Relaxed surfaces of YCuI4 (P4/nbm)

Miller indices refer to the conventional cell with roughly a = 7.4 Å, c = 7.3 Å. A slab's termination, or an adsorbate's site, needn't be the most stable one. Unless it was free, the lattice is the bulk crystal's, which may come from another functional.

A (213) slab (12 Cu, 48 I and 12 Y atoms), relaxed in r2SCAN+D4 with the first 30 atoms held:
72
Lattice="12.8694 0 0 4.3556 16.1647 0 0 0 27.6892" pbc="T T F"
I 11.688 14.887 11.592
I 2.38 6.061 11.698
I 8.926 6.031 11.857
I 3.549 11.413 11.89
I 10.095 11.383 12.049
I 0.787 2.558 12.155
I 7.333 2.528 12.313
Y 10.494 3.241 12.366
Cu 12.672 11.323 12.366
Cu 8.317 0.36 13.352
Y 10.494 8.442 13.352
I 13.656 9.155 13.405
I 7.333 9.125 13.563
I 10.894 0.3 13.669
I 4.571 0.27 13.828
I 12.063 5.652 13.861
I 5.739 5.621 14.02
I 13.656 12.961 14.126
Cu 8.317 5.561 14.337
I 7.333 12.931 14.284
Y 10.494 13.644 14.337
Y 6.139 2.68 15.323
Cu 8.317 10.763 15.323
I 9.3 3.393 15.376
I 2.977 3.363 15.534
I 10.894 10.703 15.64
I 4.571 10.673 15.799
I 12.063 16.054 15.832
I 5.739 16.024 15.991
I 9.3 7.199 16.097
I 1.877 6.104 7.619
I 2.786 9.967 7.67
I 0.99 1.292 8.011
I 16.012 13.945 8.314
I 6.624 11.637 8.851
Y 6.095 14.49 8.917
I 8.797 15.355 8.882
Cu 4.046 11.59 9.248
I 4.636 3.556 9.389
Cu 3.829 6.042 9.368
Y 1.724 3.894 9.563
I 11.527 4.453 9.599
I 13.251 11.869 9.923
I 10.261 0.903 10.047
I 5.089 8.089 10.181
I 11.869 8.271 10.225
Cu 12.865 0.838 10.373
Y 15.005 9.094 10.424
Cu 12.652 6.059 11.333
Y 14.738 14.155 11.405
I 5.161 14.877 11.673
I 2.958 7.209 16.016
Y 6.251 7.931 16.284
Cu 8.337 16.027 16.356
Cu 3.768 5.083 17.316
Y 5.983 12.992 17.265
I 9.12 13.815 17.464
I 15.9 13.997 17.508
I 6.373 5.018 17.643
I 7.738 10.217 17.766
I 5.106 1.468 18.09
Y 2.039 2.027 18.126
I 11.998 2.365 18.3
Cu 17.159 16.044 18.321
Cu 4.073 10.496 18.442
I 12.191 6.731 18.807
Y 14.894 7.596 18.772
I 14.365 10.449 18.838
I 4.976 8.141 19.375
I 2.774 4.629 19.678
I 5.333 12.119 20.019
I 6.243 15.982 20.07

A (212) slab (10 Cu, 40 I and 10 Y atoms), relaxed in r2SCAN+D4 with the first 22 atoms held:
60
Lattice="10.4675 0 0 -5.355 15.8616 0 0 0 27.1848" pbc="T T F"
I 0.608 7.036 11.553
Cu -1.581 5.65 11.74
Y -4.259 13.581 11.74
I -1.351 12.15 11.794
I 1.326 3.27 12.126
I 3.301 12.427 12.589
I 5.979 3.548 12.921
Y 8.886 2.117 12.975
Cu 6.209 10.047 12.975
I 4.02 8.662 13.162
I 1.342 15.644 13.493
I -2.07 8.847 13.692
I -4.747 15.83 14.023
Y 6.209 6.513 14.21
Cu 3.531 14.444 14.21
I -1.351 5.082 14.264
I -4.029 12.064 14.595
I 3.301 5.36 15.059
Cu 6.209 2.98 15.445
Y 3.531 10.91 15.445
I 0.624 12.342 15.391
I 4.02 1.594 15.631
I -0.636 6.551 7.684
I -1.977 10.29 7.708
I 5.536 2.25 7.885
I 1.397 2.08 7.963
I 0.459 13.851 8.268
Y 3.821 0.085 8.521
I -3.746 13.83 8.494
I 3.372 6.06 8.72
Cu 1.336 7.679 8.986
Cu -1.539 12.415 9.12
Y 0.858 4.75 9.481
I 1.396 10.123 9.655
I 8.549 3.553 10.181
Cu 1.278 1.287 10.443
Y -1.52 9.357 10.48
I 5.926 10.697 10.506
I 4.173 15.772 10.612
I 6.823 6.94 10.879
I 3.39 0.078 11.433
I 1.237 8.552 15.751
I 8.272 1.69 16.305
I 5.566 8.72 16.573
Cu 3.349 7.343 16.742
I 3.814 13.794 16.679
Y 0.792 15.135 16.704
I 6.545 5.077 17.003
I -2.124 14.369 17.53
Y 3.769 3.88 17.704
Cu 0.812 12.077 18.065
Cu 3.291 0.951 18.199
I 1.256 2.57 18.464
Y 0.807 8.545 18.664
I 3.019 10.662 18.69
I -1.187 10.64 18.916
I 3.23 6.55 19.221
I -0.909 6.38 19.299
I 5.264 2.079 19.5
I 1.249 14.201 19.477

A (001) slab (4 Cu, 16 I and 4 Y atoms), relaxed in r2SCAN+D4:
24
Lattice="7.4869 0 0 0 7.4869 0 0 0 26.0768" pbc="T T F"
I 4.239 0.496 7.646
I 6.991 3.248 7.646
I 3.248 4.239 7.646
I 0.496 6.991 7.646
Y 1.872 1.872 9.381
Cu 5.615 1.872 9.372
Cu 1.872 5.615 9.372
Y 5.615 5.615 9.381
I 6.983 0.504 11.108
I 4.247 3.239 11.108
I 0.504 4.247 11.108
I 3.239 6.983 11.108
I 4.247 0.504 14.968
I 6.983 3.239 14.968
I 3.239 4.247 14.968
I 0.504 6.983 14.968
Y 1.872 1.872 16.696
Cu 5.615 1.872 16.705
Cu 1.872 5.615 16.705
Y 5.615 5.615 16.696
I 6.991 0.496 18.431
I 4.239 3.248 18.431
I 0.496 4.239 18.431
I 3.248 6.991 18.431

A (111) slab (6 Cu, 24 I and 6 Y atoms), relaxed in r2SCAN+D4:
36
Lattice="10.5881 0 0 5.294 9.03 0 0 0 28.1663" pbc="T T F"
I 4.902 6.524 7.984
I 10.98 6.524 7.984
I 2.647 3.035 8.06
Cu 13.235 5.523 8.562
I 7.941 2.676 9.126
Y 5.367 4.355 9.967
Y 10.515 4.355 9.967
I 7.941 6.247 10.311
I 4.601 1.388 10.956
I 11.281 1.388 10.956
I 13.235 5.413 11.307
Cu 7.941 2.902 11.756
Cu 2.647 2.837 11.854
I 7.941 0.376 12.442
I 6.038 4.206 13.019
I 9.844 4.206 13.019
I 7.941 8.462 13.721
Y 5.274 1.271 14.083
Y 10.608 1.271 14.083
I 2.647 3.109 14.446
I 4.55 7.365 15.147
I 11.332 7.365 15.147
I 7.941 2.166 15.724
Cu 7.941 8.734 16.313
Cu 13.235 8.669 16.411
I 7.941 6.158 16.859
I 0.693 1.153 17.211
I 4.601 1.153 17.211
I 13.235 5.325 17.855
Y 5.221 7.217 18.199
Y 10.661 7.217 18.199
I 13.235 8.895 19.04
Cu 7.941 6.049 19.604
I 7.941 8.537 20.106
I 5.686 5.048 20.182
I 10.196 5.048 20.182

A (110) slab (6 Cu, 24 I and 6 Y atoms), relaxed in r2SCAN+D4:
36
Lattice="7.3154 0 0 0 10.5881 0 0 0 31.1821" pbc="T T F"
I 6.147 5.684 7.62
I 6.147 10.198 7.62
Cu 6.638 7.941 8.657
I 1.713 7.941 9.519
I 5.151 2.647 9.716
Y 6.886 0.078 10.452
Y 6.886 5.216 10.452
I 1.414 2.647 10.709
I 5.303 7.941 11.035
Cu 7.147 2.647 12.796
I 1.552 5.993 12.878
Cu 7.164 7.941 12.858
I 1.552 9.889 12.878
I 5.385 0.737 13.13
I 5.385 4.557 13.13
I 1.645 2.647 14.692
I 5.568 7.941 14.927
Y 0 0 15.591
Y 0 5.294 15.591
I 1.747 7.941 16.255
I 5.67 2.647 16.49
I 1.931 0.737 18.053
I 1.931 4.557 18.053
I 5.764 5.993 18.304
Cu 0.152 7.941 18.324
I 5.764 9.889 18.304
Cu 0.168 2.647 18.386
I 2.013 7.941 20.147
I 5.901 2.647 20.473
Y 0.429 0.078 20.73
Y 0.429 5.216 20.73
I 2.165 2.647 21.466
I 5.602 7.941 21.663
Cu 0.678 7.941 22.526
I 1.168 5.684 23.562
I 1.168 10.198 23.562

A (210) slab (8 Cu, 32 I and 8 Y atoms), relaxed in r2SCAN+D4 with the first 16 atoms held:
48
Lattice="7.3154 0 0 0 16.7412 0 0 0 28.2437" pbc="T T F"
I 1.731 5.247 11.774
I 1.731 12.719 12.223
I 5.585 14.067 12.672
I 5.585 4.798 13.122
Y 0 7.534 13.285
Cu 0 15.904 13.285
I 5.585 10.269 13.448
I 5.585 1 13.897
I 1.731 2.348 14.346
I 1.731 9.82 14.796
Cu 0 4.185 14.959
Y 0 12.556 14.959
I 1.731 15.292 15.122
I 1.731 6.023 15.571
I 5.585 7.37 16.021
I 5.585 14.842 16.47
I 2.314 10.488 7.274
I 0.873 6.351 7.57
I 1.665 14.758 7.793
Y 0.389 8.971 8.703
Cu 0.717 0.166 8.938
I 1.732 2.474 8.888
I 6.042 11.546 9.388
I 5.505 16.45 9.409
I 5.45 3.689 9.556
Cu 7.208 5.548 9.856
Y 0.057 14.303 10.192
I 5.614 7.622 10.575
I 1.936 9.013 11.211
Y 0.093 2.629 11.528
I 1.734 16.546 11.502
Cu 0.031 10.841 11.554
Y 7.222 0.719 16.716
I 5.581 3.543 16.742
Cu 7.285 9.249 16.69
I 5.379 11.076 17.033
I 1.701 12.468 17.669
Y 7.258 5.786 18.052
Cu 0.108 14.541 18.387
I 1.866 16.4 18.688
I 1.81 3.639 18.835
I 1.273 8.544 18.856
Cu 6.599 3.182 19.306
I 5.584 0.875 19.356
Y 6.926 11.118 19.541
I 5.65 5.332 20.45
I 6.442 13.738 20.674
I 5.001 9.602 20.97

A (221) slab (10 Cu, 40 I and 10 Y atoms), relaxed in r2SCAN+D4 with the first 22 atoms held:
60
Lattice="10.5881 0 0 5.294 15.5591 0 0 0 27.7454" pbc="T T F"
I 4.584 10.329 12.039
I 11.298 10.329 12.039
I 2.647 6.046 12.549
Y 5.294 4.177 12.628
Y 10.588 4.177 12.628
Cu 7.941 11.956 12.628
Cu 13.235 11.956 12.628
I 2.647 2.308 12.707
I 6.004 13.584 13.217
I 9.878 13.584 13.217
I 7.941 5.563 13.885
I 7.941 9.67 13.86
I 6.004 1.649 14.528
I 9.878 1.649 14.528
I 13.235 12.925 15.038
Cu 2.647 3.276 15.117
Cu 7.941 3.276 15.117
Y 5.294 11.056 15.117
Y 10.588 11.056 15.117
I 13.235 9.187 15.196
I 4.584 4.904 15.706
I 11.298 4.904 15.706
I 7.736 5.333 7.366
I 4.68 12.636 7.524
I 2.56 6.839 8.039
I 11.142 14.806 7.966
I 11.53 10.85 8.299
Y 5.09 5.523 8.519
Cu 12.948 12.994 8.545
I 4.538 2.955 9.577
I 11.218 3.311 9.717
I 7.695 14.759 9.815
Cu 8.01 5.335 9.958
I 7.914 10.905 10.119
Y 10.307 12.873 10.118
Cu 12.199 5.646 10.166
Y 5.509 12.755 10.342
I 5.981 6.835 10.941
I 9.915 6.809 10.874
I 13.313 14.014 11.027
I 7.859 3.008 11.21
I 8.023 12.225 16.536
I 2.569 1.218 16.719
I 9.901 8.398 16.804
I 5.967 8.424 16.872
Y 10.373 2.478 17.404
Y 5.575 2.36 17.627
I 7.968 4.328 17.627
Cu 3.683 9.587 17.579
Cu 7.872 9.897 17.787
I 8.187 0.474 17.93
I 4.665 11.922 18.028
I 11.344 12.278 18.169
Cu 2.934 2.238 19.201
Y 10.793 9.71 19.227
I 4.352 4.382 19.447
I 13.322 8.394 19.706
I 4.74 0.427 19.779
I 11.202 2.597 20.221
I 8.146 9.9 20.38

A (201) slab (8 Cu, 32 I and 8 Y atoms), relaxed in r2SCAN+D4 with the first 32 atoms held:
48
Lattice="7.4869 0 0 0 16.4351 0 0 0 32.6449" pbc="T T F"
I 3.241 6.119 12.559
I 4.246 14.336 12.559
Cu 1.872 3.954 12.99
Y 5.615 3.954 12.99
Y 1.872 12.172 12.99
Cu 5.615 12.172 12.99
I 3.241 1.79 13.421
I 4.246 10.007 13.421
I 6.985 1.332 14.315
I 0.502 9.55 14.315
I 0.502 4.871 14.998
I 6.985 13.089 14.998
I 4.246 4.414 15.892
I 3.241 12.631 15.892
Y 1.872 2.249 16.322
Cu 5.615 2.249 16.322
Cu 1.872 10.467 16.322
Y 5.615 10.467 16.322
I 4.246 0.084 16.753
I 3.241 8.302 16.753
I 6.985 7.844 17.647
I 0.502 16.062 17.647
I 6.985 3.166 18.33
I 0.502 11.383 18.33
I 3.241 2.708 19.224
I 4.246 10.926 19.224
Cu 1.872 0.544 19.655
Y 5.615 0.544 19.655
Y 1.872 8.761 19.655
Cu 5.615 8.761 19.655
I 4.246 6.597 20.086
I 3.241 14.814 20.086
I 7.455 5.395 7.612
I 3.652 7.44 8.664
Cu 5.541 5.779 9.344
I 4.28 3.51 9.914
Y 1.832 5.459 9.903
I 7.379 11.99 10.909
I 0.416 2.94 11.041
I 6.863 6.632 11.509
I 0.624 6.083 21.136
I 7.071 9.776 21.604
I 0.107 0.726 21.736
Y 5.655 7.256 22.742
I 3.207 9.206 22.731
Cu 1.945 6.937 23.301
I 3.835 5.276 23.981
I 0.032 7.321 25.033

A (211) slab (8 Cu, 32 I and 8 Y atoms), relaxed in r2SCAN+D4 with the first 24 atoms held:
48
Lattice="10.4675 0 0 0.2425 12.8671 0 0 0 25.9557" pbc="T T F"
Y 6.694 4.23 10.694
Cu 1.581 10.664 10.694
I 1.109 0.379 10.858
I 1.093 6.926 10.94
I 6.924 1.064 11.348
I 7.182 7.383 11.266
I 3.786 3.091 11.563
I 3.77 9.638 11.645
I 9.86 10.095 11.972
I 9.601 3.776 12.053
Cu 9.371 6.358 12.217
Y 4.259 12.791 12.217
Cu 6.694 2.052 13.739
Y 1.581 8.486 13.739
I 6.464 4.634 13.902
I 6.448 11.182 13.984
I 2.07 11.638 14.311
I 1.811 5.319 14.393
I 9.141 7.346 14.608
I 8.883 1.027 14.689
I 4.505 1.484 15.016
I 4.489 8.031 15.098
Y 9.371 4.18 15.261
Cu 4.259 10.613 15.261
I 9.568 0.18 6.662
I 2.4 2.85 7.435
I 7.314 9.53 7.704
Y 1.603 0.113 7.971
I 6.636 2.805 8.075
I 9.076 5.783 8.093
I 1.471 9.83 8.174
Cu 6.858 7.106 8.529
I 4.643 5.982 8.993
I 4.68 12.384 9.008
Cu 4.327 2.246 9.084
Y 9.431 8.428 9.404
Y 6.877 12.849 16.552
Cu 1.27 6.164 16.871
I 1.16 8.893 16.948
I 0.955 2.427 16.963
Cu 9.207 1.304 17.426
I 4.369 11.447 17.782
I 6.989 2.627 17.863
I 9.429 5.605 17.881
Y 3.994 8.297 17.985
I 8.994 11.747 18.252
I 3.198 5.56 18.521
I 6.497 8.23 19.294
